Relaxed structures from a DFT study of TaCl5 adsorbed on Ir(111), with a quarter layer of O in fcc hollows (2×2)

They can include metastable forms and reference structures, such as a clean host or a free molecule. Learned potentials proposed many of the starting structures, and made any amorphous part.

A slab (Cl5Ir64O4Ta), relaxed in r2SCAN+rVV10 with the first 32 atoms held:
74
Lattice="10.8437 0 0 -5.4218 9.3909 0 0 0 29" pbc="T T F"
Ir 0 1.565 5
Ir 2.711 1.565 5
Ir 5.422 1.565 5
Ir 8.133 1.565 5
Ir -1.355 3.913 5
Ir 1.355 3.913 5
Ir 4.066 3.913 5
Ir 6.777 3.913 5
Ir -2.711 6.261 5
Ir 0 6.261 5
Ir 2.711 6.261 5
Ir 5.422 6.261 5
Ir -4.066 8.608 5
Ir -1.355 8.608 5
Ir 1.355 8.608 5
Ir 4.066 8.608 5
Ir 1.355 0.783 7.213
Ir 4.066 0.783 7.213
Ir 6.777 0.783 7.213
Ir 9.488 0.783 7.213
Ir 0 3.13 7.213
Ir 2.711 3.13 7.213
Ir 5.422 3.13 7.213
Ir 8.133 3.13 7.213
Ir -1.355 5.478 7.213
Ir 1.355 5.478 7.213
Ir 4.066 5.478 7.213
Ir 6.777 5.478 7.213
Ir -2.711 7.826 7.213
Ir 0 7.826 7.213
Ir 2.711 7.826 7.213
Ir 5.422 7.826 7.213
Ir 8.134 0.003 9.376
Ir 1.357 2.346 9.396
Ir 4.072 2.347 9.379
Ir 6.784 2.347 9.417
Ir -1.355 2.358 9.405
Ir -0.008 4.689 9.403
Ir 2.716 4.691 9.375
Ir 5.431 4.686 9.397
Ir -4.048 7.037 9.403
Ir -1.354 7.037 9.417
Ir 1.352 7.043 9.373
Ir 4.064 7.046 9.398
Ir -5.415 9.389 9.374
Ir -2.708 9.387 9.38
Ir 0.006 9.387 9.368
Ir -2.703 4.688 9.452
Ir 4.075 3.926 11.548
Ir 5.382 6.286 11.539
Ir 0.067 1.577 11.626
Ir 2.666 1.588 11.638
Ir 5.452 1.554 11.606
Ir 8.087 1.555 11.616
Ir 1.379 3.849 11.625
Ir -1.351 3.914 11.636
Ir 6.742 3.895 11.606
Ir -2.706 6.285 11.59
Ir -0.005 6.307 11.611
Ir 2.753 6.294 11.627
Ir -4.069 8.589 11.552
Ir -1.338 8.585 11.611
Ir 1.36 8.607 11.562
Ir 4.061 8.557 11.628
O 9.507 0.783 12.849
O 4.054 0.788 12.873
O 1.367 5.464 12.851
O -2.742 6.307 13.561
Cl -1.195 3.828 14.005
Cl 6.355 3.93 13.966
Ta -2.766 5.533 15.203
Cl 6.318 6.707 16.047
Cl -1.002 6.651 16.095
Cl 8.014 3.79 16.76

A slab (Cl5Ir64O4Ta), relaxed in r2SCAN+rVV10 with the first 32 atoms held:
74
Lattice="10.8437 0 0 -5.4218 9.3909 0 0 0 29" pbc="T T F"
Ir 0 1.565 5
Ir 2.711 1.565 5
Ir 5.422 1.565 5
Ir 8.133 1.565 5
Ir -1.355 3.913 5
Ir 1.355 3.913 5
Ir 4.066 3.913 5
Ir 6.777 3.913 5
Ir -2.711 6.261 5
Ir 0 6.261 5
Ir 2.711 6.261 5
Ir 5.422 6.261 5
Ir -4.066 8.608 5
Ir -1.355 8.608 5
Ir 1.355 8.608 5
Ir 4.066 8.608 5
Ir 1.355 0.783 7.213
Ir 4.066 0.783 7.213
Ir 6.777 0.783 7.213
Ir 9.488 0.783 7.213
Ir 0 3.13 7.213
Ir 2.711 3.13 7.213
Ir 5.422 3.13 7.213
Ir 8.133 3.13 7.213
Ir -1.355 5.478 7.213
Ir 1.355 5.478 7.213
Ir 4.066 5.478 7.213
Ir 6.777 5.478 7.213
Ir -2.711 7.826 7.213
Ir 0 7.826 7.213
Ir 2.711 7.826 7.213
Ir 5.422 7.826 7.213
Ir 1.36 2.324 9.364
Ir -1.35 2.356 9.392
Ir 4.064 2.36 9.391
Ir 6.777 2.353 9.393
Ir -2.694 4.687 9.402
Ir 0.002 4.699 9.431
Ir 2.715 4.706 9.427
Ir 5.403 4.686 9.41
Ir -4.061 7.05 9.393
Ir -1.356 7.038 9.415
Ir 1.36 7.042 9.417
Ir 4.082 7.044 9.402
Ir -5.408 9.386 9.387
Ir -2.718 9.384 9.39
Ir 0.003 9.388 9.367
Ir 2.716 9.387 9.367
Ir 1.358 8.625 11.539
Ir 0.054 1.578 11.598
Ir 2.656 1.583 11.593
Ir 5.476 1.588 11.626
Ir 8.061 1.598 11.629
Ir -1.339 3.9 11.636
Ir 1.348 3.882 11.584
Ir 4.041 3.909 11.643
Ir 6.773 3.858 11.636
Ir -2.7 6.283 11.6
Ir -0.028 6.316 11.592
Ir 5.414 6.282 11.587
Ir -1.357 8.593 11.594
Ir 4.081 8.597 11.576
Ir 2.732 6.309 11.656
Ir -4.059 8.61 11.654
O 4.073 0.796 12.841
O 9.469 0.799 12.834
O 6.778 5.457 12.868
O 0.06 6.381 13.645
Ta 1.178 4.997 13.938
Cl -4.102 8.615 13.945
Cl -1.038 3.721 14.011
Cl 3.673 3.741 13.974
Cl 2.9 6.768 14.036
Cl 1.28 4.461 16.175

A slab (Cl5Ir64O4Ta), relaxed in rev-vdW-DF2 with the first 32 atoms held:
74
Lattice="10.9141 0 0 -5.4571 9.4519 0 0 0 29.1885" pbc="T T F"
Ir 0 1.575 5.033
Ir 2.729 1.575 5.033
Ir 5.457 1.575 5.033
Ir 8.186 1.575 5.033
Ir -1.364 3.938 5.033
Ir 1.364 3.938 5.033
Ir 4.092 3.938 5.033
Ir 6.821 3.938 5.033
Ir -2.729 6.302 5.033
Ir 0 6.302 5.033
Ir 2.729 6.302 5.033
Ir 5.457 6.302 5.033
Ir -4.092 8.664 5.033
Ir -1.364 8.664 5.033
Ir 1.364 8.664 5.033
Ir 4.092 8.664 5.033
Ir 1.364 0.788 7.26
Ir 4.092 0.788 7.26
Ir 6.821 0.788 7.26
Ir 9.55 0.788 7.26
Ir 0 3.15 7.26
Ir 2.729 3.15 7.26
Ir 5.457 3.15 7.26
Ir 8.186 3.15 7.26
Ir -1.364 5.514 7.26
Ir 1.364 5.514 7.26
Ir 4.092 5.514 7.26
Ir 6.821 5.514 7.26
Ir -2.729 7.877 7.26
Ir 0 7.877 7.26
Ir 2.729 7.877 7.26
Ir 5.457 7.877 7.26
Ir -1.355 2.359 9.439
Ir -2.72 4.73 9.431
Ir 0.002 4.725 9.435
Ir 2.733 4.721 9.438
Ir 5.459 4.724 9.438
Ir 1.364 7.092 9.442
Ir 2.731 9.447 9.438
Ir 1.366 2.358 9.486
Ir 4.087 2.36 9.457
Ir 6.834 2.366 9.46
Ir -4.089 7.1 9.463
Ir -1.367 7.093 9.486
Ir 4.097 7.088 9.461
Ir -5.442 9.447 9.46
Ir -2.734 9.449 9.519
Ir -0.012 9.441 9.459
Ir 5.499 1.598 11.612
Ir -1.364 3.936 11.634
Ir 4.107 3.922 11.622
Ir 1.35 8.683 11.626
Ir 0.008 1.619 11.685
Ir 2.736 1.612 11.683
Ir 8.148 1.606 11.704
Ir 1.346 3.921 11.678
Ir 6.836 3.895 11.702
Ir -2.692 6.272 11.675
Ir -0.022 6.3 11.688
Ir 2.768 6.325 11.706
Ir 5.393 6.315 11.698
Ir 4.068 8.603 11.695
Ir -4.093 8.656 11.708
Ir -1.343 8.651 11.676
O 9.54 0.769 12.942
O 6.801 5.512 12.949
O 1.383 5.523 12.963
O -1.331 8.671 13.654
Cl 2.915 1.926 14.058
Cl -4.265 8.568 14.087
Ta -2 9.087 15.304
Cl 5.35 0.595 16.156
Cl -1.912 6.998 16.215
Cl 1.954 0.563 16.848

A slab (Cl5Ir64O4Ta), relaxed in vdW-DF2 with the first 32 atoms held:
74
Lattice="11.2731 0 0 -5.6365 9.7628 0 0 0 30.1484" pbc="T T F"
Ir 0 1.627 5.198
Ir 2.818 1.627 5.198
Ir 5.637 1.627 5.198
Ir 8.455 1.627 5.198
Ir -1.409 4.068 5.198
Ir 1.409 4.068 5.198
Ir 4.227 4.068 5.198
Ir 7.045 4.068 5.198
Ir -2.818 6.509 5.198
Ir 0 6.509 5.198
Ir 2.818 6.509 5.198
Ir 5.637 6.509 5.198
Ir -4.227 8.949 5.198
Ir -1.409 8.949 5.198
Ir 1.409 8.949 5.198
Ir 4.227 8.949 5.198
Ir 1.409 0.814 7.499
Ir 4.227 0.814 7.499
Ir 7.045 0.814 7.499
Ir 9.864 0.814 7.499
Ir 0 3.254 7.499
Ir 2.818 3.254 7.499
Ir 5.637 3.254 7.499
Ir 8.455 3.254 7.499
Ir -1.409 5.695 7.499
Ir 1.409 5.695 7.499
Ir 4.227 5.695 7.499
Ir 7.045 5.695 7.499
Ir -2.818 8.136 7.499
Ir 0 8.136 7.499
Ir 2.818 8.136 7.499
Ir 5.637 8.136 7.499
Ir -1.397 2.434 9.743
Ir -2.807 4.889 9.733
Ir 0 4.881 9.735
Ir 2.822 4.876 9.735
Ir 5.639 4.884 9.737
Ir 1.407 7.324 9.741
Ir 2.823 9.759 9.738
Ir 1.409 2.436 9.79
Ir 4.216 2.437 9.755
Ir 7.062 2.449 9.763
Ir -4.226 7.334 9.771
Ir -1.416 7.33 9.792
Ir 4.227 7.323 9.766
Ir -0.016 9.748 9.758
Ir -5.619 9.756 9.767
Ir -2.831 9.761 9.835
Ir 5.678 1.652 11.982
Ir 4.246 4.049 11.989
Ir -1.411 4.059 12.008
Ir 1.39 8.972 11.995
Ir 0.065 1.709 12.089
Ir 2.825 1.679 12.076
Ir 8.354 1.686 12.111
Ir 1.387 4.012 12.079
Ir 7.054 3.968 12.109
Ir -2.726 6.495 12.075
Ir -0.066 6.526 12.091
Ir 2.877 6.544 12.115
Ir 5.51 6.544 12.103
Ir 4.191 8.827 12.102
Ir -4.229 8.938 12.092
Ir -1.386 8.934 12.06
O 9.856 0.795 13.231
O 1.419 5.704 13.306
O 7.014 5.699 13.252
O -1.377 8.973 14.098
Cl 3.032 1.972 14.557
Cl -4.397 8.826 14.563
Ta -2.031 9.352 15.786
Cl -1.935 7.2 16.649
Cl 5.548 0.516 16.665
Cl 2.106 0.494 17.407

A slab (Cl5Ir64O4Ta), relaxed in rev-vdW-DF2 with the first 32 atoms held:
74
Lattice="10.9141 0 0 -5.4571 9.4519 0 0 0 29.1885" pbc="T T F"
Ir 0 1.575 5.033
Ir 2.729 1.575 5.033
Ir 5.457 1.575 5.033
Ir 8.186 1.575 5.033
Ir -1.364 3.938 5.033
Ir 1.364 3.938 5.033
Ir 4.092 3.938 5.033
Ir 6.821 3.938 5.033
Ir -2.729 6.302 5.033
Ir 0 6.302 5.033
Ir 2.729 6.302 5.033
Ir 5.457 6.302 5.033
Ir -4.092 8.664 5.033
Ir -1.364 8.664 5.033
Ir 1.364 8.664 5.033
Ir 4.092 8.664 5.033
Ir 1.364 0.788 7.26
Ir 4.092 0.788 7.26
Ir 6.821 0.788 7.26
Ir 9.55 0.788 7.26
Ir 0 3.15 7.26
Ir 2.729 3.15 7.26
Ir 5.457 3.15 7.26
Ir 8.186 3.15 7.26
Ir -1.364 5.514 7.26
Ir 1.364 5.514 7.26
Ir 4.092 5.514 7.26
Ir 6.821 5.514 7.26
Ir -2.729 7.877 7.26
Ir 0 7.877 7.26
Ir 2.729 7.877 7.26
Ir 5.457 7.877 7.26
Ir 1.368 2.339 9.429
Ir -5.444 9.447 9.449
Ir 2.733 9.449 9.428
Ir 0.002 9.45 9.428
Ir -1.359 2.372 9.453
Ir 4.09 2.376 9.452
Ir 6.821 2.368 9.458
Ir -2.712 4.718 9.464
Ir 0.001 4.732 9.492
Ir 2.731 4.738 9.487
Ir 5.437 4.717 9.471
Ir -4.088 7.097 9.455
Ir -1.366 7.085 9.479
Ir 1.368 7.086 9.478
Ir 4.107 7.091 9.467
Ir -2.738 9.445 9.452
Ir 1.367 8.681 11.612
Ir 4.104 8.656 11.648
Ir 0.051 1.587 11.67
Ir 2.678 1.592 11.664
Ir 5.509 1.596 11.698
Ir 8.118 1.605 11.702
Ir -1.347 3.925 11.708
Ir 1.358 3.909 11.658
Ir 4.068 3.936 11.714
Ir 6.817 3.886 11.709
Ir -2.72 6.321 11.672
Ir 2.747 6.346 11.734
Ir 5.451 6.321 11.659
Ir -0.029 6.358 11.671
Ir -4.086 8.666 11.73
Ir -1.365 8.654 11.665
O 4.103 0.802 12.933
O 9.531 0.805 12.927
O 6.823 5.492 12.958
O 0.06 6.431 13.734
Ta 1.194 5.041 14.024
Cl -4.127 8.673 14.031
Cl -1.025 3.746 14.094
Cl 3.685 3.771 14.056
Cl 2.925 6.811 14.129
Cl 1.297 4.48 16.264

A slab (Cl5Ir64O4Ta), relaxed in vdW-DF2 with the first 32 atoms held:
74
Lattice="11.2731 0 0 -5.6365 9.7628 0 0 0 30.1484" pbc="T T F"
Ir 0 1.627 5.198
Ir 2.818 1.627 5.198
Ir 5.637 1.627 5.198
Ir 8.455 1.627 5.198
Ir -1.409 4.068 5.198
Ir 1.409 4.068 5.198
Ir 4.227 4.068 5.198
Ir 7.045 4.068 5.198
Ir -2.818 6.509 5.198
Ir 0 6.509 5.198
Ir 2.818 6.509 5.198
Ir 5.637 6.509 5.198
Ir -4.227 8.949 5.198
Ir -1.409 8.949 5.198
Ir 1.409 8.949 5.198
Ir 4.227 8.949 5.198
Ir 1.409 0.814 7.499
Ir 4.227 0.814 7.499
Ir 7.045 0.814 7.499
Ir 9.864 0.814 7.499
Ir 0 3.254 7.499
Ir 2.818 3.254 7.499
Ir 5.637 3.254 7.499
Ir 8.455 3.254 7.499
Ir -1.409 5.695 7.499
Ir 1.409 5.695 7.499
Ir 4.227 5.695 7.499
Ir 7.045 5.695 7.499
Ir -2.818 8.136 7.499
Ir 0 8.136 7.499
Ir 2.818 8.136 7.499
Ir 5.637 8.136 7.499
Ir 5.637 -0.001 9.725
Ir 8.459 0 9.727
Ir 1.409 2.417 9.727
Ir -1.405 2.449 9.756
Ir 7.042 2.449 9.762
Ir 4.222 2.454 9.754
Ir -2.8 4.872 9.768
Ir 0.002 4.884 9.796
Ir 2.824 4.888 9.791
Ir 5.615 4.873 9.777
Ir -4.223 7.331 9.761
Ir -1.413 7.319 9.776
Ir 1.411 7.318 9.771
Ir 4.24 7.325 9.76
Ir -5.62 9.757 9.756
Ir -2.83 9.757 9.762
Ir -0.033 6.57 12.043
Ir 4.24 8.877 12.045
Ir 1.413 8.961 11.979
Ir 0.1 1.676 12.063
Ir 2.713 1.684 12.06
Ir 5.728 1.669 12.096
Ir 8.336 1.68 12.099
Ir 7.038 3.96 12.108
Ir -1.395 4.05 12.083
Ir 1.401 4.054 12.085
Ir 4.198 4.065 12.098
Ir -2.757 6.564 12.07
Ir 2.838 6.561 12.1
Ir 5.57 6.568 12.058
Ir -1.414 8.877 12.063
Ir -4.222 8.959 12.132
O 4.233 0.825 13.225
O 9.841 0.83 13.214
O 7.043 5.676 13.243
O 0.055 6.579 14.194
Cl 3.865 3.844 14.522
Ta 1.208 5.204 14.522
Cl -4.26 8.966 14.497
Cl -1.063 3.835 14.569
Cl 2.982 6.954 14.682
Cl 1.309 4.584 16.781
